Relaxed structures: amorphous Fe65Co23B7P5

A learned potential made each cell by melting and quenching, and DFT then relaxed it at 0 K.

A cell of the glass, with its volume free (B7Co22Fe63P5), relaxed in r2SCAN:
97
Lattice="10.3043 0 0 0 10.3043 0 0 0 10.3043" pbc="T T T"
B 6.638 4.401 0.194
Fe 5.263 2.752 0.297
Fe 7.417 0.634 0.501
Fe 5.096 0 0.58
Co 2.915 3.929 0.553
Fe 2.877 6.617 0.813
Fe 7.142 8.313 0.922
P 9.636 1.292 1.255
P 9.604 4.679 1.327
Fe 7.999 3.112 1.356
Fe 7.58 5.806 1.44
Fe 1.613 2.38 1.596
Co 9.264 9.274 1.554
P 2.7 0.17 1.667
Fe 9.77 6.97 1.681
Fe 1.408 8.428 1.96
Fe 3.979 2.004 2.241
Co 5.871 4.117 2.22
Fe 1.323 5.122 2.162
Fe 5.358 6.727 2.212
Fe 4.12 8.803 2.291
Fe 6.305 1.725 2.437
Fe 3.587 4.426 2.726
Fe 6.531 9.646 2.812
Fe 0.772 0.43 2.865
Fe 10.019 3.005 2.906
Fe 8.542 0.857 3.116
Fe 2.992 6.836 3.254
Fe 7.954 7.665 3.285
Fe 9.334 5.187 3.77
Co 3.015 0.557 3.924
Fe 7.006 5.325 3.887
Fe 0.566 7.052 3.971
Fe 1.993 2.589 4.166
Co 9.862 9.225 4.238
B 6.969 1.051 4.303
B 10.234 1.488 4.326
Fe 5.077 2.873 4.283
Co 2.106 8.795 4.27
Fe 7.777 3.082 4.373
Co 5.133 0.252 4.474
Fe 1.782 4.929 4.507
Fe 4.719 5.625 4.475
Co 4.766 8.255 4.599
Fe 7.42 9.373 5.203
Fe 9.95 3.188 5.496
Fe 6.48 7.003 5.543
Fe 8.967 7.242 5.513
Co 8.71 1.101 5.552
Fe 1.183 0.447 5.651
Fe 3.558 3.995 5.782
P 0.168 5.469 5.904
Fe 3.105 6.787 5.851
Co 6.195 4.317 5.951
Fe 6.353 1.671 6.129
Fe 3.769 1.472 6.152
Fe 0.999 7.854 6.349
Fe 3.23 9.261 6.312
Fe 8.231 5.172 6.566
Fe 1.685 2.856 6.678
Fe 9.478 9.501 6.709
Co 5.681 9.746 6.742
B 5.044 3.086 6.98
Fe 8.074 2.859 7.279
Co 1.947 5.218 7.374
B 6.421 5.948 7.351
Fe 5.063 7.643 7.455
Co 10.297 1.328 7.614
Fe 4.402 5.386 7.594
Fe 7.758 7.892 7.584
Fe 7.703 0.471 7.846
Co 10.108 3.942 7.856
Fe 10.037 6.301 7.98
Fe 2.415 0.988 8.063
Co 1.249 9.351 8.145
B 9.849 8.228 8.241
Fe 5.413 1.445 8.444
Co 6.239 4.144 8.444
Fe 3.668 3.26 8.476
Fe 2.745 7.275 8.535
Fe 4.108 9.655 8.569
Co 6.443 9.166 9.102
Fe 1.409 3.015 9.243
B 2.85 5.158 9.213
Fe 6.598 6.41 9.409
Fe 9.119 9.71 9.432
Fe 9.399 2.158 9.542
P 7.242 2.501 9.452
Fe 8.596 4.702 9.502
Co 8.748 7.271 9.782
Fe 0.85 5.436 9.946
Co 0.699 7.917 10.002
Fe 0.97 0.457 10.155
Co 3.26 1.473 10.179
Co 4.797 7.816 10.234
Fe 4.726 5.255 10.283
Co 2.749 9.092 10.289

A cell of the glass, with its volume free (B7Co24Fe67P5), relaxed in r2SCAN:
103
Lattice="10.5328 0 0 0 10.5328 0 0 0 10.5328" pbc="T T T"
Fe 7.405 9.337 0.042
Fe 0.384 7.081 0.149
Co 5.148 8.838 0.244
Fe 6.325 2.658 0.379
Fe 2.929 7.885 0.401
Co 1.199 9.462 0.498
Fe 9.734 0.849 0.613
Fe 8.828 3.236 0.597
Fe 4.166 1.797 0.858
Fe 6.609 6.858 1.032
Co 0.47 4.881 1.097
Fe 8.865 5.728 1.108
Fe 1.673 1.123 1.158
Fe 4.815 4.666 1.233
Fe 2.434 3.458 1.312
Fe 8.993 8.163 1.468
B 0.231 2.95 1.624
Fe 5.836 0.236 1.9
Fe 3.343 9.984 1.872
Co 7.055 4.496 2.014
Fe 2.778 5.945 2.298
P 6.876 8.697 2.318
Fe 7.742 2.063 2.398
Fe 4.663 7.813 2.414
Fe 0.152 9.554 2.538
P 5.518 2.611 2.558
Co 2.11 8.167 2.681
Fe 10.447 6.661 2.841
Fe 10.167 1.63 2.98
Fe 8.282 10.379 2.992
Fe 9.257 4.062 3.081
P 2.008 2.119 3.162
Fe 1.154 4.134 3.338
Fe 5.376 5.733 3.423
Fe 3.653 3.788 3.462
Fe 7.864 6.347 3.566
Fe 4.03 1.208 3.655
Fe 1.762 0.112 4.054
Fe 6.596 3.765 4.241
Co 9.025 8.406 4.161
Fe 3.944 9.376 4.234
Fe 6.32 0.88 4.268
Co 1.587 6.231 4.355
Fe 6.259 8.447 4.55
Co 10.028 0.071 4.686
B 10.515 4.872 4.755
Fe 3.74 6.965 4.833
Fe 0.986 8.489 4.778
Fe 8.312 2.039 4.889
Fe 0.07 2.748 5.216
Fe 8.5 4.637 5.378
B 3.223 0.482 5.535
Fe 2.475 2.423 5.471
Fe 9.939 6.743 5.502
Fe 4.358 4.556 5.573
Co 7.887 10.02 5.553
Fe 4.825 2.135 5.903
Co 1.976 4.639 5.939
Fe 6.21 5.997 5.853
Fe 5.127 10.374 6.223
Co 2.733 9.157 6.272
B 9.494 0.996 6.354
Fe 7.938 7.598 6.404
Co 1.11 0.445 6.486
Co 4.996 8.011 6.504
Fe 6.603 3.505 6.668
Co 1.763 7.032 6.746
Fe 10.003 9.137 6.716
Co 10.37 4.835 6.85
B 6.617 9.133 6.853
Fe 7.193 1.049 7.117
Co 9.002 2.879 7.188
Co 3.502 3.409 7.484
Fe 8.145 5.473 7.64
Fe 3.859 5.97 7.552
Fe 3.149 0.81 7.651
Fe 0.905 2.609 7.651
P 5.918 5.256 8.136
Fe 10.258 7.065 8.092
Co 8.075 9.314 8.182
Co 9.661 0.672 8.26
Fe 1.54 4.796 8.428
Fe 1.485 9.104 8.393
Fe 3.826 8.373 8.53
Fe 5.252 1.761 8.634
Co 6.296 7.475 8.557
Fe 5.716 9.916 8.605
Co 7.422 3.197 8.896
P 2.083 6.927 8.979
B 9.404 2.402 9.232
Fe 1.131 0.725 9.296
Fe 9.658 4.646 9.283
Fe 2.863 2.473 9.53
Co 4.719 3.966 9.46
Fe 8.417 7.143 9.63
Fe 7.696 0.984 9.692
Fe 9.828 9.245 9.688
Fe 3.495 10.466 9.958
Co 7.029 5.126 10.114
Co 4.71 6.461 10.092
Fe 0.668 2.989 10.172
B 5.644 0.53 10.383
Fe 2.654 5.29 10.463

A cell of the glass, with its volume free (B7Co22Fe63P5), relaxed in r2SCAN:
97
Lattice="10.3074 0 0 0 10.3074 0 0 0 10.3074" pbc="T T T"
Fe 6.722 8.595 0.173
Co 8.335 0.244 0.628
B 8.112 3.673 0.555
Co 1.338 8.76 0.596
Fe 2.433 0.729 0.723
Co 6.909 2.012 0.821
Fe 1.801 5.284 0.805
Co 3.489 2.846 0.906
Fe 5.838 4.086 0.891
Fe 4.218 8.694 0.911
Co 9.439 2.25 1.068
B 8.154 7.521 1.148
Fe 7.743 5.557 1.184
Fe 10.081 6.877 1.242
Fe 4.279 6.139 1.395
P 1.273 2.626 1.468
Fe 9.996 4.466 1.815
Fe 0.253 0.199 1.971
Fe 6.237 10.085 2.042
Co 2.438 7.351 2.056
Co 6.246 7.377 2.184
P 4.148 0.454 2.261
Fe 8.587 8.99 2.378
P 4.186 4.177 2.502
Fe 5.442 2.272 2.702
Fe 7.984 3.588 2.772
Co 2.433 9.549 2.77
Fe 7.943 1.17 3.027
Fe 2.021 4.055 3.068
Fe 6.16 5.035 3.26
Fe 0.98 6.121 3.27
Fe 8.457 6.609 3.293
Fe 0.04 2.154 3.438
Co 0.369 8.394 3.386
Fe 4.596 8.61 3.433
Fe 2.604 1.664 3.552
Fe 4.124 6.245 3.853
B 1.086 10.279 4.032
B 6.124 6.995 4.236
Fe 7.012 9.079 4.192
Fe 10.03 4.45 4.398
B 9.004 8.294 4.548
Fe 9.318 10.279 4.52
Co 4.131 3.595 4.622
Fe 2.389 7.747 4.741
Fe 5.348 0.718 4.765
Fe 6.603 2.883 4.801
B 7.468 0.757 5.05
Fe 7.817 5.024 5.089
Fe 3.011 9.999 5.199
Co 1.565 3.254 5.296
Fe 2.286 5.423 5.265
Fe 10.12 6.698 5.348
Fe 8.899 2.411 5.358
Co 7.623 7.25 5.632
Fe 0.86 1.166 5.654
Fe 5.442 5.395 5.723
Fe 5.084 8.197 5.81
Fe 0.594 9.025 5.97
Fe 3.336 1.833 6.05
Co 7.073 9.463 6.6
Co 5.293 2.862 6.741
Fe 7.257 1.463 7.005
Fe 0.556 4.534 7.064
Fe 1.491 6.821 7.098
Fe 7.772 3.73 7.179
Fe 3.23 4.128 7.182
Fe 3.043 8.646 7.163
B 1.794 2.587 7.273
Fe 8.872 5.81 7.322
Fe 4.84 0.333 7.416
Fe 10.042 2.373 7.547
Co 4.034 6.52 7.504
Co 9.064 8.121 7.491
Fe 9.374 0.124 7.566
Fe 1.825 0.513 7.635
Fe 6.586 7.02 7.675
P 5.518 4.793 7.983
Co 0.945 8.857 8.469
Co 5.098 8.63 8.645
Co 3.514 1.967 8.651
P 1.893 5.208 8.786
Fe 7.07 0.015 8.904
Fe 5.867 2.577 9.016
Fe 8.401 2.213 9.217
Co 7.324 4.744 9.253
Fe 0.328 6.764 9.261
Co 3.062 9.752 9.279
Fe 1.425 2.956 9.376
Fe 9.696 4.464 9.496
Fe 8.257 6.859 9.474
Fe 2.909 7.285 9.546
Fe 3.881 4.604 9.615
Fe 0.346 0.718 9.713
Fe 5.558 6.523 9.826
Co 9.375 8.837 9.989
Fe 5.005 0.631 10.256

A cell of the glass, with its volume free (B7Co24Fe67P5), relaxed in r2SCAN:
103
Lattice="10.5195 0 0 0 10.5195 0 0 0 10.5195" pbc="T T T"
Co 7.105 0.763 0.062
Fe 2.464 1.457 0.075
Fe 2.078 6.522 0.281
Co 3.124 9.294 0.299
Fe 6.835 5.609 0.533
Fe 8.909 2.188 0.767
Fe 7.679 8.63 0.794
P 4.025 3.18 0.857
Fe 6.442 3.216 0.917
Fe 0.982 9.969 0.883
Fe 4.826 1.016 1.185
Co 1.807 4.111 1.199
Fe 10.409 5.72 1.307
Fe 5.594 7.445 1.358
B 10.255 3.635 1.463
Fe 4.165 5.353 1.485
B 3.486 7.382 1.532
Fe 10.126 8.14 1.501
Fe 0.733 1.824 1.779
Fe 9.084 0.122 1.901
Fe 8.208 6.669 2.105
Co 6.489 10.036 2.099
Co 1.986 8.471 2.436
Fe 4.331 9.171 2.353
Fe 2.578 0.292 2.456
Fe 8.304 4.276 2.458
Fe 1.914 6.173 2.718
Fe 7.246 1.673 2.832
Co 2.916 2.501 2.777
Fe 5.37 3.105 3.14
Co 6.068 5.449 3.087
Fe 9.551 2.421 3.299
Co 0.651 4.167 3.323
Co 6.487 7.899 3.416
Fe 8.612 8.813 3.432
Fe 0.341 9.814 3.52
Co 4.798 0.735 3.555
Fe 10.204 6.752 3.581
Fe 4.033 6.986 3.638
Fe 3.41 4.555 3.669
B 9.432 4.789 4.348
Fe 1.225 1.561 4.421
Fe 6.873 10.221 4.438
P 4.894 9.065 4.55
Fe 7.575 3.631 4.749
Fe 8.004 6.306 4.671
Co 1.584 7.868 4.686
Fe 2.72 10.028 4.717
Fe 9.064 0.729 4.864
Fe 3.714 2.155 5.062
B 7.547 8.316 5.229
Co 2.002 3.698 5.344
Fe 5.2 4.614 5.268
Co 6.306 1.793 5.381
Co 10.146 3.226 5.428
Co 0.45 5.697 5.549
Fe 5.76 7.029 5.47
Fe 9.692 8.167 5.564
Fe 2.857 5.947 5.744
Co 0.618 10.152 6.006
Fe 4.721 0.083 6.18
Co 3.702 8.091 6.218
B 6.86 5.485 6.407
Co 8.77 4.775 6.485
Fe 7.662 9.934 6.626
Co 8.329 2.137 6.804
B 9.458 0.293 6.946
Fe 1.323 8.049 7.009
P 2.623 10.059 7.041
Fe 0.328 1.823 7.062
P 4.751 2.118 7.126
Fe 7.676 7.389 7.169
Co 6.353 3.668 7.26
Fe 3.747 4.14 7.341
Fe 1.113 4.244 7.477
Fe 5.086 6.167 7.543
Fe 10.066 6.441 7.689
Fe 5.562 8.852 7.651
Fe 9.696 8.949 7.912
Fe 6.444 0.921 8.091
Fe 2.509 2.147 8.06
Fe 2.408 6.194 8.21
P 9.393 3.613 8.266
Fe 7.595 5.328 8.499
Fe 3.284 8.434 8.629
Fe 1.099 0.058 8.78
Fe 3.984 0.245 8.834
Fe 9.088 1.101 8.888
Fe 7.584 9.396 8.97
Co 7.396 2.948 9.295
Fe 4.875 2.348 9.413
Fe 6.423 7.317 9.369
Fe 5.307 4.718 9.466
Fe 0.784 7.978 9.5
Fe 2.839 4.191 9.606
Co 0.472 5.284 9.555
Fe 0.499 2.848 9.777
Fe 8.91 7.091 9.826
Co 4.224 6.838 10.024
Fe 5.45 9.478 10.234
Co 9.521 9.693 10.203
B 0.028 0.967 10.491
Fe 8.87 4.437 10.515
